Relaxed structures: R-3m Y2C(0001) on Cmcm ZrGe2(010)

6 cells of Y2C(0001) on 5 of ZrGe2(010), with [1-210] along [001]; the film is strained by +4.2% and +1.6% in the plane and −1.8% along its normal. The learned potential PET-MAD placed the film on the substrate, for up to three pairs of terminations. DFT then relaxed up to 6 Å on each side of the interface, with the rest of the substrate held and the rest of the film rigid, and the same atoms of each slab alone.

The interface (12 C, 40 Ge, 24 Y and 20 Zr atoms), relaxed in r2SCAN+rVV10:
96
Lattice="3.7623 0 0 0 19.0499 0 0 0 38.4" pbc="T T F"
Ge 0.941 1.902 7.255
Ge 0.941 5.712 7.255
Ge 0.941 9.522 7.255
Ge 0.941 13.332 7.255
Ge 0.941 17.142 7.255
Zr 2.82 -0.002 7.351
Zr 2.82 3.808 7.351
Zr 2.82 7.618 7.351
Zr 2.82 11.428 7.351
Zr 2.82 15.238 7.351
Ge 2.82 1.903 9.377
Ge 2.82 5.713 9.377
Ge 2.82 9.523 9.377
Ge 2.82 13.333 9.377
Ge 2.82 17.143 9.377
Zr 0.94 3.807 10.18
Zr 0.94 7.617 10.18
Zr 0.94 11.427 10.18
Zr 0.94 15.237 10.18
Zr 0.94 19.047 10.18
Ge 2.822 0 12.342
Ge 0.941 1.905 12.332
Ge 2.822 3.81 12.342
Ge 0.941 5.715 12.332
Ge 2.822 7.62 12.342
Ge 0.941 9.525 12.332
Ge 2.822 11.43 12.342
Ge 0.941 13.335 12.332
Ge 2.822 15.24 12.342
Ge 0.941 17.145 12.332
Zr 2.822 1.905 14.52
Zr 2.822 5.715 14.52
Zr 2.822 9.525 14.52
Zr 2.822 13.335 14.52
Zr 2.822 17.145 14.52
Ge 0.941 0 15.246
Ge 0.941 3.81 15.246
Ge 0.941 7.62 15.246
Ge 0.941 11.43 15.246
Ge 0.941 15.24 15.246
Ge 2.821 3.813 16.976
Ge 2.821 7.647 17.041
Ge 2.821 11.377 16.995
Ge 2.821 15.292 17.003
Ge 2.821 19.012 17.04
Zr 0.94 13.331 17.59
Zr 0.94 1.886 17.684
Zr 0.94 5.732 17.706
Zr 0.94 9.522 17.869
Zr 0.939 17.143 17.894
Ge 2.821 13.325 19.595
Ge 0.94 3.803 19.655
Ge 2.821 2.03 20.004
Ge 0.94 11.603 20.029
Ge 0.938 0.042 20.075
Ge 2.821 5.562 20.053
Ge 0.937 7.61 20.102
Ge 2.819 9.477 20.111
Ge 0.94 15.029 20.072
Ge 2.818 17.23 20.142
Y 2.814 13.354 22.443
Y 2.815 0.586 22.527
Y 0.93 3.835 22.505
Y 2.815 7.094 22.524
Y 0.934 10.116 22.509
Y 0.934 16.613 22.497
C 0.932 12.277 23.842
C 2.812 2.753 23.863
C 0.931 5.94 23.885
C 2.814 15.462 23.872
C 2.814 9.118 23.96
C 0.932 18.634 23.951
Y 2.812 4.899 25.127
Y 2.814 11.266 25.129
Y 0.933 14.412 25.091
Y 0.932 1.719 25.156
Y 0.933 8.061 25.191
Y 2.814 17.563 25.179
Y 2.811 2.709 28.524
Y 0.93 5.884 28.524
Y 2.811 9.059 28.524
Y 0.93 12.234 28.524
Y 2.811 15.409 28.524
Y 0.93 18.584 28.524
C 0.925 1.644 29.901
C 2.806 4.819 29.901
C 0.925 7.994 29.901
C 2.806 11.169 29.901
C 0.925 14.344 29.901
C 2.806 17.519 29.901
Y 2.808 0.589 31.141
Y 0.927 3.764 31.141
Y 2.808 6.939 31.141
Y 0.927 10.114 31.141
Y 2.808 13.289 31.141
Y 0.927 16.464 31.141

The strained slab of R-3m Y2C(0001) alone (12 C and 24 Y atoms), relaxed in r2SCAN+rVV10:
36
Lattice="3.7623 0 0 0 19.0499 0 0 0 21.6" pbc="T T F"
Y 2.786 0.665 6.587
Y 0.905 3.84 6.587
Y 2.786 7.015 6.587
Y 0.905 10.19 6.587
Y 2.786 13.365 6.588
Y 0.905 16.54 6.587
C 2.786 2.793 7.732
C 0.905 5.968 7.732
C 2.786 9.143 7.732
C 0.905 12.318 7.732
C 2.786 15.493 7.732
C 0.905 18.668 7.732
Y 0.905 1.721 9.194
Y 2.786 4.896 9.194
Y 0.905 8.071 9.194
Y 2.787 11.246 9.194
Y 0.905 14.421 9.194
Y 2.786 17.596 9.194
Y 2.78 2.726 12.475
Y 0.898 5.901 12.475
Y 2.78 9.076 12.475
Y 0.898 12.251 12.475
Y 2.78 15.426 12.475
Y 0.898 18.601 12.475
C 0.894 1.661 13.852
C 2.775 4.836 13.852
C 0.894 8.011 13.852
C 2.775 11.186 13.852
C 0.894 14.361 13.852
C 2.775 17.536 13.852
Y 2.777 0.606 15.092
Y 0.896 3.781 15.092
Y 2.777 6.956 15.092
Y 0.896 10.131 15.092
Y 2.777 13.306 15.092
Y 0.896 16.481 15.092

The interface (12 C, 40 Ge, 24 Y and 20 Zr atoms), relaxed in r2SCAN+rVV10:
96
Lattice="3.7623 0 0 0 19.0499 0 0 0 38.4" pbc="T T F"
Ge 2.821 1.904 6.918
Ge 2.821 5.714 6.918
Ge 2.821 9.524 6.918
Ge 2.821 13.334 6.918
Ge 2.821 17.143 6.918
Zr 0.938 -0.001 7.596
Zr 0.938 3.809 7.596
Zr 0.938 7.619 7.596
Zr 0.938 11.429 7.596
Zr 0.938 15.239 7.596
Ge 0.943 1.905 9.744
Ge 0.943 5.715 9.744
Ge 0.943 9.525 9.744
Ge 0.943 13.335 9.744
Ge 0.943 17.145 9.744
Ge 2.824 0 9.759
Ge 2.824 3.81 9.759
Ge 2.824 7.62 9.759
Ge 2.824 11.43 9.759
Ge 2.824 15.24 9.759
Zr 2.822 1.905 11.952
Zr 2.822 5.715 11.952
Zr 2.822 9.525 11.952
Zr 2.822 13.335 11.952
Zr 2.822 17.145 11.952
Ge 0.941 0 12.677
Ge 0.941 3.81 12.677
Ge 0.941 7.62 12.677
Ge 0.941 11.43 12.677
Ge 0.941 15.24 12.677
Ge 2.822 0 14.425
Ge 2.822 3.81 14.425
Ge 2.822 7.62 14.425
Ge 2.822 11.43 14.425
Ge 2.822 15.24 14.425
Zr 0.941 1.905 15.15
Zr 0.941 5.715 15.15
Zr 0.941 9.525 15.15
Zr 0.941 13.335 15.15
Zr 0.941 17.145 15.15
Ge 2.821 5.714 17.327
Ge 0.94 7.642 17.305
Ge 0.941 15.22 17.319
Ge 2.822 17.152 17.338
Ge 0.94 0.009 17.357
Ge 2.821 1.91 17.391
Ge 0.94 3.814 17.364
Ge 2.821 9.558 17.368
Ge 0.94 11.432 17.385
Ge 2.821 13.303 17.379
Zr 2.821 7.633 19.436
Zr 2.822 15.23 19.466
Zr 2.821 0.056 19.558
Zr 2.821 3.784 19.559
Zr 2.821 11.426 19.599
Ge 0.941 17.132 20.025
Ge 0.94 5.758 20.065
Ge 0.94 13.345 20.65
Ge 0.939 1.94 20.68
Ge 0.939 9.493 20.667
Y 2.818 8.301 22.759
Y 2.818 14.466 22.819
Y 2.818 1.827 22.921
Y 0.937 4.955 22.856
Y 0.936 11.385 22.906
Y 0.936 17.796 22.859
C 2.817 16.667 24.113
C 2.818 3.941 24.169
C 0.937 7.106 24.159
C 2.817 10.327 24.243
C 0.936 0.748 24.323
C 0.936 13.485 24.302
Y 2.818 6.109 25.439
Y 0.936 15.609 25.449
Y 0.937 2.892 25.539
Y 0.937 9.239 25.465
Y 2.817 18.74 25.547
Y 2.817 12.434 25.552
Y 0.935 0.725 28.852
Y 2.816 3.9 28.852
Y 0.935 7.075 28.852
Y 2.816 10.25 28.852
Y 0.935 13.425 28.852
Y 2.816 16.6 28.852
C 0.93 2.835 30.229
C 2.811 6.01 30.229
C 0.93 9.185 30.229
C 2.811 12.36 30.229
C 0.93 15.535 30.229
C 2.811 18.71 30.229
Y 2.813 1.78 31.468
Y 0.932 4.955 31.468
Y 2.813 8.13 31.468
Y 0.932 11.305 31.468
Y 2.813 14.48 31.468
Y 0.932 17.655 31.468

The interface (12 C, 40 Ge, 24 Y and 20 Zr atoms), relaxed in r2SCAN+rVV10:
96
Lattice="3.7623 0 0 0 19.0499 0 0 0 38.4" pbc="T T F"
Ge 0.939 1.903 6.948
Ge 0.939 5.713 6.948
Ge 0.939 9.523 6.948
Ge 0.939 13.333 6.948
Ge 0.939 17.143 6.948
Ge 2.824 0.004 6.972
Ge 2.824 3.814 6.972
Ge 2.824 7.624 6.972
Ge 2.824 11.434 6.972
Ge 2.824 15.243 6.972
Zr 2.82 1.9 9.26
Zr 2.82 5.71 9.26
Zr 2.82 9.52 9.26
Zr 2.82 13.33 9.26
Zr 2.82 17.14 9.26
Ge 0.939 3.805 9.749
Ge 0.939 7.615 9.749
Ge 0.939 11.425 9.749
Ge 0.939 15.235 9.749
Ge 0.939 19.045 9.749
Ge 2.822 0 11.601
Ge 2.822 3.81 11.601
Ge 2.822 7.62 11.601
Ge 2.822 11.43 11.601
Ge 2.822 15.24 11.601
Zr 0.941 1.905 12.326
Zr 0.941 5.715 12.326
Zr 0.941 9.525 12.326
Zr 0.941 13.335 12.326
Zr 0.941 17.145 12.326
Ge 0.941 0 14.505
Ge 2.822 1.905 14.515
Ge 0.941 3.81 14.505
Ge 2.822 5.715 14.515
Ge 0.941 7.62 14.505
Ge 2.822 9.525 14.515
Ge 0.941 11.43 14.505
Ge 2.822 13.335 14.515
Ge 0.941 15.24 14.505
Ge 2.822 17.145 14.515
Zr 2.822 3.817 16.669
Zr 2.822 7.61 16.662
Zr 2.822 11.461 16.688
Zr 2.821 15.247 16.652
Zr 2.822 19.016 16.699
Ge 0.94 1.91 17.502
Ge 0.94 9.514 17.481
Ge 0.94 5.713 17.591
Ge 0.94 13.403 17.678
Ge 0.94 17.081 17.686
Ge 2.822 1.924 19.342
Ge 2.821 9.511 19.335
Zr 0.94 11.595 19.599
Zr 0.941 18.874 19.63
Zr 0.94 4.012 19.68
Zr 0.94 7.436 19.651
Zr 0.94 15.218 19.857
Ge 2.821 5.754 20.795
Ge 2.821 13.267 20.87
Ge 2.822 17.165 20.853
Y 2.821 2.506 22.757
Y 2.821 8.807 22.757
Y 0.939 12.118 22.94
Y 0.94 5.611 22.983
Y 0.94 18.211 23.013
Y 2.82 15.185 23.105
C 0.939 1.408 24.129
C 0.939 7.76 24.185
C 2.82 10.893 24.222
C 2.82 4.538 24.347
C 0.939 14.14 24.416
C 2.82 17.283 24.484
Y 2.821 0.406 25.527
Y 0.939 3.469 25.532
Y 2.821 6.708 25.53
Y 0.939 9.853 25.466
Y 2.82 13.007 25.623
Y 0.939 16.233 25.738
Y 0.938 1.344 28.932
Y 2.819 4.519 28.932
Y 0.938 7.694 28.932
Y 2.819 10.869 28.932
Y 0.938 14.044 28.932
Y 2.819 17.219 28.932
C 2.814 0.279 30.308
C 0.933 3.454 30.308
C 2.814 6.629 30.308
C 0.933 9.804 30.308
C 2.814 12.979 30.308
C 0.933 16.154 30.308
Y 2.816 2.399 31.548
Y 0.935 5.574 31.548
Y 2.816 8.749 31.548
Y 0.935 11.924 31.548
Y 2.816 15.099 31.548
Y 0.935 18.274 31.548
